Relaxed point defects in Y2Ti5N8 (P-1)

Each is one defect in a periodic cell, named by the atoms that it adds and removes. Nearby atoms may have rearranged, and its site needn't be the most stable one. Unless it was free, the lattice is the bulk crystal's, which may come from another functional.

One interstitial He atom (HeN8Ti5Y2), relaxed in r2SCAN with the lattice free:
16
Lattice="-0.0117 5.3599 -0.0027 6.2432 -0.0047 0.0099 4.6647 0.8891 -5.2009" pbc="T T T"
Ti 7.77 6.232 -5.197
Y 6.131 3.524 -5.099
He 4.614 6.187 -5.09
Y 9.333 3.524 -5.05
N 7.718 2.469 -3.756
N 9.133 5.342 -3.652
N 6.245 5.292 -3.559
N 4.618 2.67 -3.534
Ti 3.046 1.61 -2.604
Ti 6.093 1.682 -2.588
Ti 4.716 4.414 -2.384
Ti 7.718 4.505 -2.394
N 6.181 3.441 -1.431
N 1.654 0.793 -1.321
N 4.492 0.803 -1.335
N 3.072 3.665 -1.226
